Relaxed structures: In0.125Al0.875N/Al0.75Ga0.25N on GaN(0001)

Each layer is strained to the substrate's lattice, and an alloy is one quasirandom cell.

A superlattice of the two layers (Al39Ga5In4N48), relaxed in r2SCAN:
96
Lattice="6.364 0 0 -3.182 5.5114 0 0 0 30.0687" pbc="T T T"
N 1.728 0.855 0.564
N 4.635 0.854 0.562
N 3.182 3.67 0.638
N 0 3.827 0.675
In -0.001 1.811 1.233
Al 3.182 1.828 1.23
Al -1.609 4.621 1.213
Al 1.608 4.621 1.213
N -1.725 4.689 3.108
N 1.723 4.689 3.109
N 3.182 1.841 3.187
N 0 1.705 3.351
Al 1.597 0.913 3.823
Al 4.766 0.913 3.824
In -0.001 3.729 3.814
Al 3.181 3.697 3.754
N 1.602 0.905 5.738
N 4.761 0.905 5.738
N 3.182 3.679 5.684
N 0 3.677 5.943
Al 0 1.813 6.335
Al 3.182 1.845 6.288
Al -1.613 4.594 6.345
Al 1.613 4.594 6.345
N 0 1.824 8.249
N 3.182 1.854 8.178
N -1.617 4.594 8.226
N 1.616 4.594 8.226
Al 1.616 0.915 8.765
Al 4.747 0.914 8.765
Al 0 3.698 8.751
Al 3.182 3.667 8.804
N 1.73 0.859 10.636
N 4.634 0.859 10.636
N 3.182 3.664 10.709
N 0 3.825 10.658
In 0 1.825 11.284
Al 3.182 1.829 11.303
Al -1.599 4.614 11.258
Al 1.599 4.614 11.258
N 3.182 1.837 13.248
N -1.72 4.679 13.158
N 1.719 4.679 13.158
N 0 1.699 13.403
Al 3.182 3.691 13.81
Al 1.601 0.905 13.872
Al 4.763 0.905 13.873
In 0 3.722 13.876
N 3.182 3.67 15.747
N 1.608 0.898 15.782
N 4.757 0.897 15.785
N 0.001 3.671 15.999
Al 0.002 1.799 16.369
Al 3.181 1.831 16.356
Al -1.611 4.593 16.398
Al 1.611 4.591 16.402
N 0.003 1.769 18.265
N 3.18 1.833 18.268
N -1.643 4.614 18.279
N 1.643 4.611 18.287
Al 4.772 0.916 18.848
Ga -0.003 3.662 18.817
Al 1.592 0.912 18.856
Al 3.185 3.663 18.858
N 4.771 0.954 20.744
N 3.219 3.647 20.746
N 1.594 0.913 20.761
N -0.035 3.65 20.776
Al 0.002 1.831 21.321
Al 3.182 1.833 21.321
Al -1.592 4.588 21.33
Ga 1.593 4.587 21.331
N 0.001 1.874 23.215
N 3.182 1.874 23.214
N -1.591 4.552 23.234
N 1.591 4.552 23.291
Ga 1.59 0.917 23.825
Ga 4.775 0.924 23.833
Al -0.006 3.669 23.83
Al 3.188 3.671 23.822
N -0.003 3.67 25.737
N 3.186 3.672 25.717
N 1.59 0.921 25.787
N 4.774 0.924 25.792
Al 0 1.843 26.331
Al 3.182 1.85 26.307
Al -1.597 4.586 26.298
Al 1.598 4.585 26.291
N 0.001 1.806 28.235
N 3.181 1.854 28.194
N -1.633 4.607 28.187
N 1.633 4.606 28.183
Al 1.617 0.913 28.755
Al 4.747 0.913 28.753
Ga 0.001 3.704 28.788
Al 3.181 3.671 28.788

A superlattice of the two layers (Al39Ga6In3N48), relaxed in r2SCAN:
96
Lattice="6.364 0 0 -3.182 5.5114 0 0 0 30.0687" pbc="T T T"
N -0.002 1.683 0.608
N -1.725 4.671 0.609
N 3.181 1.837 0.678
N 1.718 4.67 0.671
Al 1.577 0.914 1.254
Al 4.783 0.921 1.267
In -0.011 3.668 1.263
Al 3.187 3.684 1.259
N 1.585 0.922 3.182
N 4.78 0.927 3.19
N 3.187 3.681 3.173
N 0 3.676 3.399
Al 3.182 1.847 3.747
Al 0.002 1.825 3.827
Al -1.61 4.605 3.805
Al 1.614 4.604 3.799
N 3.182 1.854 5.645
N 0.001 1.832 5.734
N -1.612 4.604 5.693
N 1.614 4.603 5.689
Al 1.619 0.919 6.247
Al 4.746 0.919 6.244
Al 0.001 3.708 6.23
Al 3.182 3.674 6.268
N 1.731 0.864 8.12
N 4.635 0.863 8.118
N 0.001 3.832 8.139
N 3.183 3.669 8.183
Al -1.599 4.619 8.743
Al 1.6 4.619 8.743
In 0 1.832 8.771
Al 3.183 1.834 8.787
N -1.719 4.681 10.647
N 1.721 4.682 10.646
N 3.183 1.84 10.737
N 0 1.703 10.893
Al 3.183 3.694 11.304
Al 1.601 0.908 11.365
Al 4.765 0.908 11.366
In 0.001 3.726 11.371
N 3.182 3.671 13.246
N 1.608 0.898 13.28
N 4.758 0.898 13.284
N 0.001 3.671 13.498
Al 0.002 1.8 13.872
Al 3.182 1.831 13.858
Al -1.61 4.594 13.901
Al 1.612 4.592 13.905
N 0.003 1.768 15.772
N 3.18 1.832 15.775
N -1.643 4.613 15.786
N 1.643 4.61 15.793
Ga -0.002 3.661 16.329
Al 1.592 0.911 16.368
Al 4.773 0.914 16.36
Al 3.185 3.663 16.369
N 1.594 0.911 18.277
N 4.771 0.952 18.259
N -0.034 3.648 18.292
N 3.219 3.645 18.259
Al 0.001 1.829 18.84
Al 3.182 1.832 18.839
Al -1.593 4.585 18.847
Ga 1.594 4.584 18.854
N 0 1.871 20.737
N 3.182 1.873 20.735
N -1.592 4.547 20.755
N 1.592 4.549 20.816
Ga 1.592 0.913 21.346
Ga 4.772 0.921 21.36
Al -0.006 3.667 21.354
Al 3.188 3.667 21.354
N 1.591 0.916 23.308
N 4.772 0.919 23.319
N -0.004 3.668 23.263
N 3.185 3.668 23.259
Al 0.001 1.837 23.846
Al 3.18 1.839 23.846
Al -1.593 4.586 23.835
Al 1.592 4.583 23.832
N 0.002 1.798 25.738
N 3.178 1.837 25.74
N -1.625 4.609 25.731
N 1.623 4.606 25.735
Al 1.596 0.919 26.309
Al 4.766 0.922 26.298
Ga -0.003 3.672 26.333
Al 3.183 3.665 26.306
N 1.599 0.922 28.213
N 4.763 0.964 28.194
N 3.217 3.644 28.199
N -0.036 3.654 28.303
Al 0 1.804 28.792
Al 3.181 1.835 28.81
Al -1.619 4.61 28.795
Ga 1.618 4.61 28.798
